Relaxed point defects in N3Be12C9B3Si8Ge (P63cm)

Each is one defect in a periodic cell, named by the atoms that it adds and removes. Nearby atoms may have rearranged, and its site needn't be the most stable one. Unless it was free, the lattice is the bulk crystal's, which may come from another functional.

One interstitial H atom (B18Be72C54Ge6HN18Si48, charge +1), loosely relaxed in r2SCAN:
217
Lattice="8.1181 4.687 0 0 9.374 0 0 0 25.2617" pbc="T T T"
N 0.002 3.114 0.003
N 0.002 6.248 0.003
N 5.418 6.242 -0.001
N 2.71 10.93 -0.002
N 5.418 12.494 0
Be 4.519 4.688 0.348
Be 1.814 3.127 0.356
Be 1.814 6.249 0.355
Be 7.223 6.245 0.352
Be 4.515 7.817 0.351
Be 1.809 9.375 0.353
Be 7.219 9.375 0.356
Be 4.516 10.932 0.351
Be 7.222 12.506 0.351
Be 5.415 9.375 1.643
Be 0.007 3.128 1.669
Be 2.713 4.687 1.651
Be 0.01 6.245 1.669
Be 5.413 6.258 1.664
Be 2.71 7.811 1.662
Be 0.015 9.375 1.655
Be 2.711 10.936 1.662
Be 5.413 12.49 1.665
C 1.814 3.125 2.295
C 4.523 4.685 2.305
C 1.813 6.246 2.296
C 7.216 6.239 2.315
C 4.514 7.813 2.288
C 1.806 9.372 2.297
C 7.22 9.372 2.294
C 4.516 10.929 2.29
C 7.216 12.507 2.316
Be 0.915 1.56 2.897
Be 3.613 3.127 2.896
Be 0.923 4.69 2.897
Be 6.318 4.692 2.861
Be 3.61 6.252 2.894
Be 0.914 7.823 2.899
Be 6.309 7.83 2.893
Be 3.615 9.377 2.886
Be 6.313 10.925 2.89
Be 1.784 3.073 4.117
Be 4.536 4.683 4.118
Be 1.776 6.298 4.124
Be 7.219 6.353 4.13
Be 4.474 7.785 4.094
Be 1.863 9.373 4.127
Be 7.294 9.369 4.118
Be 4.481 10.953 4.105
Be 7.218 12.382 4.126
B 0.862 1.469 4.969
B 3.559 3.243 4.964
B 1.039 4.69 4.965
B 6.496 4.694 4.99
B 3.553 6.136 4.973
B 0.854 7.922 4.965
B 6.25 7.944 4.957
B 3.75 9.376 4.964
B 6.263 10.82 4.964
C 0.058 9.388 5.343
C 5.427 9.394 5.349
C 2.714 4.698 5.351
Si 2.724 1.572 5.813
Si 0.018 3.134 5.824
Si 0.019 6.254 5.827
Si 5.374 6.359 5.818
Si 2.727 7.817 5.819
Si 5.389 12.414 5.813
H 6.05 4.698 6.116
Ge 2.72 4.693 7.337
Ge 0.03 9.381 7.343
Ge 5.428 9.385 7.339
C 0.005 3.14 7.732
C 5.419 3.134 7.725
C 0.024 6.258 7.734
C 5.434 6.266 7.729
C 2.714 7.827 7.731
C 2.73 10.945 7.728
Si 1.013 1.737 8.375
Si 3.713 2.97 8.376
Si 0.729 4.694 8.377
Si 6.141 4.695 8.381
Si 3.714 6.422 8.377
Si 1.012 7.654 8.379
Si 6.421 7.665 8.38
Si 3.435 9.382 8.375
Si 6.423 11.101 8.376
C 0.923 1.577 10.269
C 3.626 3.109 10.269
C 0.893 4.685 10.272
C 6.308 4.685 10.269
C 3.627 6.265 10.27
C 0.921 7.797 10.272
C 6.332 7.798 10.271
C 3.6 9.373 10.27
C 6.334 10.951 10.27
Si 2.716 4.691 10.849
Si 5.423 9.379 10.849
Si 0.009 3.126 10.898
Si 0.013 6.251 10.898
Si 5.424 6.253 10.896
Si 2.715 7.814 10.897
Si 0.015 9.379 10.85
Si 2.719 10.938 10.897
Si 5.421 12.498 10.896
N 0.011 0.007 12.607
N 2.718 1.571 12.635
N 0.012 3.132 12.636
N 5.425 3.134 12.633
N 2.718 4.694 12.607
N 0.012 6.257 12.635
N 5.425 6.256 12.633
N 2.719 7.819 12.635
N 5.424 9.381 12.607
Be 0.911 1.562 13.017
Be 3.616 3.128 13.016
Be 0.914 4.687 13.017
Be 6.327 4.688 13.017
Be 3.616 6.248 13.016
Be 0.91 7.814 13.016
Be 6.323 7.815 13.016
Be 3.621 9.375 13.017
Be 6.324 10.935 13.016
Be 0.01 3.127 14.316
Be 2.717 4.689 14.302
Be 0.012 6.251 14.316
Be 5.424 6.252 14.315
Be 2.716 7.815 14.316
Be 0.011 9.376 14.302
Be 5.422 9.376 14.302
Be 2.718 10.939 14.316
Be 5.422 12.502 14.315
C 0.912 1.563 14.927
C 3.618 3.129 14.928
C 0.915 4.69 14.928
C 6.327 4.69 14.927
C 3.618 6.25 14.927
C 0.912 7.816 14.928
C 6.324 7.816 14.928
C 3.621 9.377 14.928
C 6.324 10.938 14.927
Be 1.816 3.129 15.54
Be 4.512 4.686 15.542
Be 1.817 6.241 15.543
Be 7.229 6.242 15.543
Be 4.523 7.816 15.54
Be 1.806 9.373 15.542
Be 7.218 9.373 15.542
Be 4.523 10.929 15.543
Be 7.228 12.503 15.54
Be 0.941 1.616 16.762
Be 3.645 3.084 16.769
Be 0.859 4.691 16.768
Be 6.271 4.691 16.768
Be 3.647 6.303 16.762
Be 0.939 7.771 16.769
Be 6.351 7.771 16.769
Be 3.565 9.378 16.768
Be 6.353 10.99 16.762
B 1.875 3.229 17.604
B 4.388 4.684 17.599
B 1.879 6.132 17.598
B 7.291 6.132 17.598
B 4.581 7.916 17.603
B 1.682 9.371 17.599
B 7.094 9.371 17.599
B 4.585 10.819 17.598
B 7.287 12.603 17.603
C 2.711 4.672 17.977
C 0.005 9.359 17.977
C 5.418 9.359 17.977
Si 0.008 3.116 18.44
Si 0.005 6.241 18.44
Si 5.418 6.241 18.44
Si 2.714 7.803 18.44
Si 2.711 10.928 18.44
Si 5.42 12.49 18.44
Ge 2.713 4.681 19.96
Ge 0.007 9.367 19.96
Ge 5.418 9.365 19.96
C 0.013 6.235 20.362
C 5.425 6.235 20.362
C 2.702 7.803 20.362
C 8.114 7.803 20.362
C 2.719 10.922 20.362
C 5.408 12.49 20.362
Si 1.716 2.955 20.99
Si 4.701 4.68 20.991
Si 1.717 6.402 20.992
Si 7.13 6.402 20.992
Si 4.422 7.642 20.989
Si 1.995 9.367 20.991
Si 7.408 9.367 20.992
Si 4.423 11.09 20.991
Si 7.128 12.329 20.99
C 1.802 3.112 22.901
C 4.536 4.689 22.9
C 1.803 6.266 22.901
C 7.215 6.266 22.901
C 4.508 7.798 22.899
C 1.83 9.376 22.9
C 7.243 9.376 22.902
C 4.509 10.953 22.9
C 7.215 12.485 22.9
Si 0.005 3.123 23.512
Si 2.713 4.685 23.46
Si 0.008 6.249 23.512
Si 5.42 6.249 23.509
Si 2.711 7.811 23.509
Si 0.007 9.372 23.461
Si 5.419 9.371 23.458
Si 2.713 10.935 23.509
Si 5.418 12.497 23.509
N 2.715 4.682 25.234
N 0.002 9.369 25.236
N 5.416 9.368 25.229
N 2.709 7.806 25.259

One interstitial H atom (B18Be72C54Ge6HN18Si48, charge -1), loosely relaxed in r2SCAN:
217
Lattice="8.1181 4.687 0 0 9.374 0 0 0 25.2617" pbc="T T T"
N 5.41 6.247 0.001
N 2.704 7.807 0.004
N 8.115 7.808 0.003
N 2.704 10.932 0.004
N 8.114 10.931 0.003
N 5.41 12.492 0.001
Be 1.804 3.13 0.386
Be 4.506 4.691 0.384
Be 1.804 6.249 0.386
Be 7.217 6.25 0.387
Be 4.511 7.818 0.386
Be 1.801 9.377 0.388
Be 7.212 9.377 0.387
Be 4.512 10.936 0.386
Be 7.216 12.503 0.387
Be 2.706 1.563 1.688
Be 5.409 3.125 1.683
Be 2.704 4.689 1.667
Be 8.116 4.688 1.674
Be 5.411 6.252 1.682
Be 2.705 7.813 1.687
Be 8.115 7.814 1.686
Be 5.411 9.376 1.674
Be 8.117 10.936 1.686
C 1.803 3.129 2.29
C 4.505 4.689 2.276
C 1.803 6.247 2.29
C 7.214 6.249 2.293
C 4.511 7.815 2.294
C 1.8 9.375 2.294
C 7.212 9.375 2.297
C 4.511 10.937 2.294
C 7.214 12.502 2.293
Be 0.898 1.566 2.912
Be 3.605 3.139 2.914
Be 0.908 4.692 2.918
Be 6.311 4.692 2.907
Be 3.606 6.246 2.911
Be 0.899 7.818 2.914
Be 6.311 7.824 2.921
Be 3.618 9.38 2.919
Be 6.311 10.936 2.919
Be 1.768 3.073 4.138
Be 4.562 4.69 4.12
Be 1.773 6.294 4.143
Be 7.186 6.296 4.146
Be 4.483 7.764 4.143
Be 1.856 9.374 4.144
Be 4.484 10.981 4.149
Be 7.186 12.449 4.139
Be 7.264 9.374 4.154
B 3.543 3.253 4.948
B 6.422 4.695 4.944
B 3.55 6.144 4.95
B 0.835 7.927 4.947
B 0.836 1.465 4.953
B 1.033 4.694 4.971
B 6.251 7.935 4.975
B 3.742 9.382 4.963
B 6.254 10.837 4.978
C 8.097 4.705 5.296
C 2.711 4.707 5.352
C 5.425 9.393 5.374
Si 2.708 1.582 5.803
Si 0.007 3.135 5.83
Si 5.409 3.138 5.815
Si 0.002 6.263 5.829
Si 5.409 6.263 5.815
Si 2.71 7.816 5.8
Ge 0.009 0.006 7.265
Ge 2.716 4.693 7.339
Ge 5.31 9.388 7.38
C 2.736 1.621 7.68
C 0.012 3.13 7.745
C 5.424 3.144 7.734
C 0.017 6.264 7.744
C 5.443 6.263 7.734
C 2.72 7.771 7.672
Si 1.025 1.684 8.369
Si 3.716 2.977 8.358
Si 0.725 4.695 8.364
Si 6.155 4.698 8.354
Si 3.719 6.417 8.356
Si 1.019 7.704 8.363
Si 6.414 7.684 8.358
Si 3.236 9.38 8.407
Si 6.411 11.09 8.358
H 1.724 9.384 8.965
C 0.91 1.605 10.294
C 3.629 3.115 10.269
C 0.891 4.69 10.277
C 6.311 4.69 10.265
C 3.629 6.268 10.269
C 0.91 7.778 10.285
C 6.33 7.802 10.275
C 3.613 9.377 10.303
C 6.332 10.954 10.276
Si 2.716 4.696 10.832
Si 0.017 9.382 10.834
Si 5.423 9.383 10.838
Si 2.717 1.569 10.887
Si 0.003 3.139 10.891
Si 5.424 3.131 10.881
Si 0.006 6.247 10.89
Si 5.426 6.256 10.88
Si 2.713 7.819 10.886
N 0.008 0.01 12.609
N 2.715 1.582 12.64
N 0.004 3.145 12.645
N 5.422 3.138 12.634
N 2.714 4.698 12.606
N 0.004 6.254 12.644
N 5.422 6.26 12.634
N 2.714 7.817 12.639
N 5.427 9.385 12.615
Be 0.906 1.571 12.994
Be 3.612 3.133 12.995
Be 0.905 4.692 13.001
Be 6.325 4.692 12.995
Be 3.612 6.252 12.995
Be 0.905 7.814 12.995
Be 6.32 7.824 13
Be 3.619 9.38 12.988
Be 6.321 10.935 12.999
Be 0.008 0.006 14.29
Be 2.713 1.569 14.306
Be 0.004 3.133 14.31
Be 5.418 3.132 14.304
Be 2.712 4.693 14.289
Be 0.005 6.254 14.31
Be 5.419 6.255 14.304
Be 2.711 7.819 14.306
Be 5.417 9.38 14.293
C 0.907 1.569 14.933
C 3.614 3.135 14.933
C 0.911 4.695 14.936
C 6.322 4.695 14.932
C 3.614 6.254 14.932
C 0.907 7.821 14.934
C 6.318 7.821 14.936
C 3.616 9.382 14.933
C 6.318 10.943 14.935
Be 1.812 3.133 15.536
Be 4.507 4.69 15.537
Be 1.812 6.246 15.539
Be 7.224 6.245 15.539
Be 4.517 7.819 15.536
Be 1.801 9.377 15.538
Be 7.212 9.377 15.541
Be 4.518 10.933 15.538
Be 7.223 12.508 15.536
Be 0.936 1.62 16.757
Be 3.64 3.088 16.764
Be 0.855 4.695 16.764
Be 6.266 4.696 16.762
Be 3.642 6.307 16.757
Be 0.933 7.775 16.764
Be 6.345 7.774 16.765
Be 3.559 9.383 16.763
Be 6.347 10.995 16.759
B 1.87 3.233 17.607
B 4.382 4.688 17.602
B 1.873 6.136 17.601
B 7.285 6.135 17.601
B 4.575 7.92 17.607
B 1.676 9.375 17.602
B 7.088 9.375 17.602
B 4.578 10.823 17.601
B 7.281 12.608 17.607
C 2.705 4.676 17.981
C -0.001 9.363 17.981
C 5.411 9.363 17.98
Si 0.002 3.119 18.442
Si -0.001 6.245 18.442
Si 5.411 6.245 18.442
Si 2.708 7.806 18.443
Si 2.705 10.932 18.442
Si 5.414 12.494 18.442
Ge 2.706 4.683 19.964
Ge 0 9.371 19.964
Ge 5.412 9.371 19.963
C 5.402 3.12 20.364
C 0.007 6.239 20.363
C 5.419 6.239 20.364
C 2.696 7.807 20.364
C 8.108 7.807 20.363
C 2.713 10.926 20.364
Si 1.71 2.959 20.998
Si 4.695 4.684 20.999
Si 1.711 6.407 21
Si 7.123 6.407 21
Si 4.416 7.647 20.998
Si 1.989 9.371 21
Si 7.402 9.371 21
Si 4.417 11.094 21
Si 7.122 12.333 20.998
C 1.796 3.113 22.9
C 4.53 4.692 22.9
C 1.796 6.271 22.9
C 7.209 6.27 22.901
C 4.502 7.801 22.9
C 1.824 9.379 22.902
C 7.236 9.379 22.901
C 4.502 10.957 22.901
C 7.208 12.488 22.9
Si 0 0.001 23.476
Si 2.707 1.564 23.525
Si 5.411 3.126 23.524
Si 2.705 4.688 23.474
Si 0.001 6.251 23.525
Si 5.413 6.251 23.524
Si 2.705 7.814 23.525
Si 8.117 7.814 23.525
Si 5.412 9.375 23.476
N 2.701 4.683 25.232
N 5.41 9.37 25.237
N 8.116 14.057 25.237

One interstitial H atom (B18Be72C54Ge6HN18Si48, atomic moments summing to 0.6 μB), loosely relaxed in r2SCAN:
217
Lattice="8.1181 4.687 0 0 9.374 0 0 0 25.2617" pbc="T T T"
N 5.412 6.246 0
N 2.705 7.806 0.002
N 8.116 7.807 0.002
N 2.704 10.931 0.002
N 8.116 10.931 0.001
N 5.412 12.492 -0.001
Be 1.806 3.129 0.372
Be 4.511 4.689 0.371
Be 1.806 6.249 0.372
Be 7.218 6.25 0.372
Be 4.512 7.816 0.372
Be 1.802 9.376 0.374
Be 7.214 9.376 0.371
Be 4.512 10.936 0.371
Be 7.217 12.501 0.373
Be 0.002 0 1.664
Be 2.708 1.563 1.677
Be 2.706 4.688 1.658
Be 5.414 6.251 1.674
Be 2.706 7.811 1.677
Be 8.116 7.814 1.676
Be 5.411 9.374 1.661
Be 8.117 10.934 1.676
Be 5.412 12.497 1.673
C 1.806 3.128 2.291
C 4.512 4.687 2.283
C 1.805 6.245 2.292
C 7.215 6.249 2.298
C 4.511 7.813 2.292
C 1.799 9.373 2.296
C 7.213 9.374 2.297
C 4.511 10.934 2.293
C 7.214 12.497 2.296
Be 0.9 1.567 2.901
Be 3.609 3.14 2.903
Be 0.911 4.691 2.905
Be 6.322 4.69 2.898
Be 3.61 6.243 2.9
Be 0.899 7.815 2.903
Be 6.31 7.827 2.908
Be 3.615 9.378 2.906
Be 6.308 10.929 2.906
Be 1.773 3.076 4.124
Be 4.567 4.685 4.113
Be 1.777 6.287 4.129
Be 7.191 6.295 4.136
Be 4.484 7.763 4.125
Be 1.848 9.373 4.13
Be 7.272 9.37 4.137
Be 4.484 10.978 4.131
Be 7.186 12.447 4.128
B 3.551 3.256 4.95
B 3.556 6.138 4.95
B 0.841 1.47 4.956
B 1.036 4.693 4.969
B 6.447 4.691 4.961
B 0.833 7.921 4.951
B 6.245 7.938 4.977
B 3.729 9.38 4.955
B 6.242 10.823 4.99
C 0.01 0.019 5.308
C 2.712 4.708 5.347
C 5.397 9.382 5.373
Si 2.715 1.588 5.787
Si 0.003 3.14 5.82
Si 5.417 3.139 5.812
Si 5.416 6.257 5.809
Si 2.715 7.807 5.78
Si 8.111 10.94 5.818
Ge 2.696 4.697 7.332
Ge 0.014 9.381 7.284
Ge 5.331 9.38 7.367
C 2.75 1.625 7.671
C 5.425 3.161 7.734
C 5.439 6.258 7.729
C 2.733 7.765 7.662
C 8.11 7.828 7.739
C 8.107 10.936 7.738
Si 1.02 1.711 8.367
Si 3.716 2.995 8.363
Si 0.713 4.696 8.372
Si 6.157 4.704 8.374
Si 3.724 6.408 8.366
Si 1.006 7.677 8.36
Si 6.403 7.671 8.375
Si 3.211 9.393 8.441
Si 6.387 11.113 8.382
H 1.712 9.382 8.905
C 0.912 1.602 10.284
C 3.626 3.115 10.269
C 0.886 4.692 10.276
C 6.307 4.694 10.273
C 3.626 6.268 10.271
C 0.913 7.785 10.275
C 6.329 7.802 10.279
C 3.612 9.381 10.307
C 6.326 10.957 10.281
Si 0.012 0.009 10.846
Si 2.711 4.695 10.843
Si 2.714 1.576 10.905
Si 0.004 3.139 10.9
Si 5.419 3.134 10.896
Si 0.005 6.252 10.898
Si 5.422 6.259 10.896
Si 2.714 7.816 10.901
Si 5.422 9.382 10.853
N 0.009 0.012 12.611
N 2.714 1.583 12.646
N 0.004 3.143 12.645
N 5.42 3.14 12.639
N 2.713 4.7 12.609
N 0.005 6.259 12.642
N 5.42 6.261 12.639
N 2.713 7.819 12.643
N 5.424 9.386 12.618
Be 0.905 1.571 13.013
Be 3.612 3.136 13.014
Be 0.906 4.693 13.014
Be 6.323 4.693 13.012
Be 3.612 6.252 13.013
Be 0.905 7.817 13.013
Be 6.319 7.823 13.015
Be 3.619 9.38 13.01
Be 6.319 10.938 13.015
Be 0.007 0.008 14.3
Be 2.713 1.571 14.318
Be 0.004 3.134 14.318
Be 5.418 3.134 14.315
Be 2.711 4.695 14.3
Be 0.006 6.256 14.317
Be 5.419 6.256 14.315
Be 2.711 7.819 14.316
Be 5.418 9.382 14.304
C 0.906 1.569 14.933
C 3.613 3.136 14.935
C 0.91 4.695 14.935
C 6.323 4.695 14.933
C 3.613 6.255 14.933
C 0.906 7.822 14.934
C 6.318 7.821 14.936
C 3.616 9.382 14.934
C 6.319 10.944 14.935
Be 1.811 3.134 15.543
Be 4.507 4.691 15.545
Be 1.812 6.247 15.546
Be 7.224 6.246 15.546
Be 4.517 7.82 15.543
Be 1.801 9.378 15.545
Be 7.213 9.378 15.547
Be 4.518 10.935 15.546
Be 7.223 12.509 15.543
Be 0.936 1.621 16.764
Be 3.64 3.089 16.771
Be 0.855 4.696 16.77
Be 6.266 4.696 16.769
Be 3.642 6.308 16.764
Be 0.933 7.776 16.771
Be 6.345 7.775 16.772
Be 3.56 9.383 16.77
Be 6.348 10.996 16.765
B 1.869 3.234 17.607
B 4.383 4.689 17.603
B 1.873 6.137 17.601
B 7.285 6.137 17.601
B 4.575 7.921 17.607
B 1.677 9.376 17.602
B 7.089 9.376 17.602
B 4.579 10.824 17.601
B 7.282 12.608 17.607
C 2.706 4.677 17.981
C 0 9.364 17.982
C 5.412 9.364 17.981
Si 0.002 3.12 18.444
Si 0 6.246 18.444
Si 5.412 6.246 18.445
Si 2.708 7.807 18.445
Si 2.706 10.933 18.445
Si 5.415 12.495 18.445
Ge 2.707 4.685 19.963
Ge 0.002 9.372 19.964
Ge 5.413 9.372 19.963
C 5.402 3.119 20.364
C 0.007 6.238 20.364
C 5.419 6.238 20.364
C 2.696 7.807 20.364
C 8.108 7.807 20.364
C 2.713 10.925 20.364
Si 1.709 2.957 20.996
Si 4.696 4.684 20.997
Si 1.712 6.406 20.998
Si 7.124 6.405 20.998
Si 4.416 7.645 20.996
Si 1.988 9.371 20.998
Si 7.401 9.37 20.997
Si 4.418 11.092 20.997
Si 7.122 12.332 20.996
C 1.797 3.114 22.9
C 4.531 4.691 22.9
C 1.797 6.269 22.9
C 7.21 6.269 22.901
C 4.503 7.801 22.9
C 1.825 9.378 22.901
C 7.237 9.378 22.9
C 4.503 10.956 22.9
C 7.21 12.488 22.9
Si 0.001 0 23.471
Si 2.708 1.563 23.519
Si 0 3.126 23.519
Si 5.413 3.125 23.518
Si 2.707 4.687 23.469
Si 0.002 6.25 23.519
Si 5.414 6.251 23.518
Si 2.706 7.813 23.519
Si 5.413 9.374 23.469
N 2.705 4.683 25.232
N 5.411 9.37 25.234
N 8.116 14.057 25.237
